Relaxed structures: Tl(0001) on TiO2(001) (brookite structure)

The metal film is strained to fit the substrate, and the learned potential PET-MAD placed it. DFT then relaxed the substrate's upper half and the film's two nearest planes, with the rest of the film rigid.

The interface (64 O, 32 Ti and 36 Tl atoms), relaxed in r2SCAN+rVV10:
132
Lattice="-10.2424 0 0 -5.1212 -9.1697 0 0 0 32.2256" pbc="T T F"
O -13.379 -9.097 5.5
O -8.257 -9.097 5.5
O -9.666 -4.512 5.5
O -4.545 -4.512 5.5
O -10.606 -7.075 5.737
O -5.485 -7.075 5.737
O -7.317 -2.49 5.737
O -2.196 -2.49 5.737
Ti -12.164 -7.952 6.2
Ti -7.043 -7.952 6.2
Ti -10.88 -3.367 6.2
Ti -5.759 -3.367 6.2
Ti -9.753 -5.872 6.796
Ti -4.632 -5.872 6.796
Ti -8.171 -1.288 6.796
Ti -3.05 -1.288 6.796
O -13.13 -6.652 7.031
O -8.009 -6.652 7.031
O -9.914 -2.067 7.031
O -4.793 -2.067 7.031
O -11.258 -4.672 7.357
O -6.137 -4.672 7.357
O -6.665 -0.087 7.356
O -1.544 -0.087 7.356
O -8.662 -4.652 8.391
O -3.541 -4.652 8.391
O -9.261 -0.067 8.391
O -4.14 -0.067 8.391
O -10.511 -6.737 8.517
O -5.39 -6.737 8.517
O -7.413 -2.152 8.518
O -2.292 -2.152 8.518
Ti -12.186 -5.745 8.71
Ti -7.065 -5.745 8.71
Ti -10.86 -1.16 8.71
Ti -5.738 -1.16 8.71
Ti -14.655 -7.987 9.699
Ti -9.533 -7.987 9.699
Ti -8.391 -3.402 9.699
Ti -3.27 -3.402 9.699
O -12.985 -7.056 9.786
O -7.864 -7.056 9.786
O -10.06 -2.471 9.786
O -4.939 -2.471 9.786
O -11.183 -9.079 9.997
O -6.062 -9.079 9.997
O -11.862 -4.494 9.997
O -6.741 -4.494 9.997
O -13.742 -9.077 11.103
O -8.617 -9.079 11.108
O -9.311 -4.5 11.097
O -4.186 -4.491 11.103
O -10.457 -7.052 11.304
O -5.335 -7.046 11.307
O -7.474 -2.46 11.306
O -2.348 -2.463 11.311
Ti -12.111 -7.982 11.438
Ti -6.984 -7.988 11.445
Ti -10.943 -3.401 11.441
Ti -5.821 -3.392 11.44
Ti -9.616 -5.762 12.382
Ti -4.498 -5.749 12.39
Ti -8.315 -1.166 12.394
Ti -3.192 -1.169 12.4
O -13.066 -6.724 12.549
O -7.942 -6.731 12.554
O -9.976 -2.159 12.571
O -4.865 -2.139 12.551
O -11.231 -4.679 12.73
O -6.106 -4.665 12.733
O -6.701 -0.078 12.735
O -1.575 -0.092 12.74
O -8.717 -4.683 13.768
O -3.602 -4.681 13.8
O -9.221 -0.1 13.798
O -4.081 -0.103 13.813
O -10.528 -6.679 14.086
O -5.417 -6.68 14.071
O -7.395 -2.086 14.057
O -2.28 -2.108 14.083
Ti -12.257 -5.844 14.236
Ti -7.143 -5.838 14.25
Ti -5.666 -1.242 14.243
Ti -10.797 -1.266 14.261
Ti -8.352 -3.364 14.918
Ti -9.584 -7.953 14.986
Ti -4.492 -7.96 14.965
Ti -3.227 -3.38 14.981
O -13.132 -7.076 15.307
O -7.984 -7.055 15.305
O -9.924 -2.487 15.343
O -4.814 -2.466 15.327
O -10.937 -9.108 15.571
O -5.81 -9.132 15.579
O -12.117 -4.535 15.559
O -7.035 -4.494 15.565
Tl -12.324 -7.643 17.775
Tl -10.676 -4.568 17.799
Tl -2.125 -1.421 17.841
Tl -5.581 -1.583 17.888
Tl -9.029 -1.469 17.976
Tl -8.904 -7.637 18.084
Tl -5.56 -7.548 18.062
Tl -7.305 -4.615 18.149
Tl -3.863 -4.566 18.077
Tl -10.716 -8.761 20.74
Tl -12.4 -5.69 20.701
Tl -10.72 -2.667 20.695
Tl -7.245 -8.774 20.753
Tl -14.084 -8.714 20.761
Tl -9.061 -5.739 20.812
Tl -5.553 -5.661 20.845
Tl -7.332 -2.598 20.801
Tl -3.853 -2.583 20.763
Tl -12.418 -7.635 23.424
Tl -9.004 -7.635 23.424
Tl -5.59 -7.635 23.424
Tl -10.711 -4.578 23.424
Tl -7.297 -4.578 23.424
Tl -3.883 -4.578 23.424
Tl -9.004 -1.522 23.424
Tl -5.59 -1.522 23.424
Tl -2.176 -1.522 23.424
Tl -14.125 -8.654 26.182
Tl -10.711 -8.654 26.182
Tl -7.297 -8.654 26.182
Tl -12.418 -5.597 26.182
Tl -9.004 -5.597 26.182
Tl -5.59 -5.597 26.182
Tl -10.711 -2.541 26.182
Tl -7.297 -2.541 26.182
Tl -3.883 -2.541 26.182

The substrate's slab alone (64 O and 32 Ti atoms), relaxed in r2SCAN+rVV10:
96
Lattice="-10.2424 0 0 -5.1212 -9.1697 0 0 0 32.2256" pbc="T T F"
O -13.379 -9.097 5.5
O -8.257 -9.097 5.5
O -9.666 -4.512 5.5
O -4.545 -4.512 5.5
O -10.606 -7.075 5.736
O -5.485 -7.075 5.736
O -7.317 -2.49 5.737
O -2.196 -2.49 5.737
Ti -12.164 -7.952 6.2
Ti -7.043 -7.952 6.2
Ti -10.88 -3.367 6.2
Ti -5.759 -3.367 6.2
Ti -9.753 -5.872 6.796
Ti -4.632 -5.872 6.796
Ti -8.171 -1.288 6.796
Ti -3.05 -1.288 6.796
O -13.13 -6.652 7.031
O -8.009 -6.652 7.031
O -9.914 -2.067 7.031
O -4.793 -2.067 7.031
O -11.258 -4.672 7.357
O -6.137 -4.672 7.357
O -6.665 -0.087 7.356
O -1.544 -0.087 7.356
O -8.662 -4.652 8.391
O -3.541 -4.652 8.391
O -9.261 -0.067 8.391
O -4.14 -0.067 8.391
O -10.511 -6.737 8.517
O -5.39 -6.737 8.517
O -7.413 -2.152 8.518
O -2.292 -2.152 8.518
Ti -12.186 -5.745 8.71
Ti -7.065 -5.745 8.71
Ti -10.86 -1.16 8.71
Ti -5.738 -1.16 8.71
Ti -14.655 -7.987 9.699
Ti -9.533 -7.987 9.699
Ti -8.391 -3.402 9.699
Ti -3.27 -3.402 9.699
O -12.985 -7.056 9.786
O -7.864 -7.056 9.786
O -10.06 -2.471 9.786
O -4.939 -2.471 9.786
O -11.183 -9.079 9.997
O -6.062 -9.079 9.997
O -11.862 -4.494 9.997
O -6.741 -4.494 9.997
O -13.734 -9.089 11.096
O -8.613 -9.089 11.096
O -9.312 -4.505 11.096
O -4.191 -4.505 11.096
O -10.463 -7.054 11.298
O -5.342 -7.054 11.298
O -7.463 -2.469 11.298
O -2.342 -2.469 11.298
Ti -12.118 -7.979 11.449
Ti -6.997 -7.979 11.449
Ti -10.927 -3.395 11.449
Ti -5.806 -3.395 11.449
Ti -9.643 -5.759 12.376
Ti -4.522 -5.759 12.376
Ti -8.281 -1.173 12.376
Ti -3.16 -1.173 12.376
O -13.092 -6.764 12.599
O -7.971 -6.764 12.599
O -9.956 -2.179 12.599
O -4.834 -2.179 12.599
O -11.226 -4.671 12.728
O -6.105 -4.671 12.728
O -6.699 -0.085 12.728
O -1.578 -0.085 12.728
O -8.701 -4.695 13.745
O -3.58 -4.695 13.745
O -9.224 -0.11 13.745
O -4.103 -0.11 13.745
O -10.579 -6.675 14.066
O -5.458 -6.675 14.066
O -7.345 -2.09 14.066
O -2.224 -2.09 14.066
Ti -12.316 -5.884 14.319
Ti -7.195 -5.884 14.319
Ti -10.729 -1.299 14.32
Ti -5.608 -1.299 14.32
Ti -9.6 -7.966 14.892
Ti -4.479 -7.966 14.892
Ti -8.325 -3.382 14.892
Ti -3.204 -3.382 14.892
O -13.17 -7.09 15.372
O -8.049 -7.09 15.372
O -9.876 -2.506 15.373
O -4.755 -2.506 15.373
O -10.813 -9.11 15.605
O -5.692 -9.11 15.605
O -12.233 -4.525 15.604
O -7.112 -4.525 15.604

The strained film alone (36 Tl atoms), relaxed in r2SCAN+rVV10:
36
Lattice="-10.2424 0 0 -5.1212 -9.1697 0 0 0 32.2256" pbc="T T F"
Tl -12.456 -7.636 18.09
Tl -9.042 -7.636 18.09
Tl -5.628 -7.636 18.09
Tl -10.749 -4.579 18.09
Tl -7.335 -4.579 18.09
Tl -3.921 -4.58 18.09
Tl -9.042 -1.523 18.09
Tl -5.628 -1.523 18.09
Tl -2.214 -1.523 18.09
Tl -14.164 -8.74 20.793
Tl -10.75 -8.74 20.793
Tl -7.336 -8.74 20.793
Tl -12.457 -5.684 20.793
Tl -9.043 -5.684 20.793
Tl -5.629 -5.684 20.793
Tl -10.75 -2.627 20.793
Tl -7.336 -2.627 20.793
Tl -3.922 -2.627 20.793
Tl -12.457 -7.642 23.391
Tl -9.043 -7.642 23.391
Tl -5.629 -7.642 23.391
Tl -10.75 -4.585 23.391
Tl -7.336 -4.585 23.391
Tl -3.922 -4.585 23.391
Tl -9.043 -1.529 23.391
Tl -5.629 -1.529 23.391
Tl -2.215 -1.529 23.391
Tl -14.164 -8.661 26.149
Tl -10.75 -8.661 26.149
Tl -7.336 -8.661 26.149
Tl -12.457 -5.604 26.149
Tl -9.043 -5.604 26.149
Tl -5.629 -5.604 26.149
Tl -10.75 -2.547 26.149
Tl -7.336 -2.547 26.149
Tl -3.922 -2.547 26.149
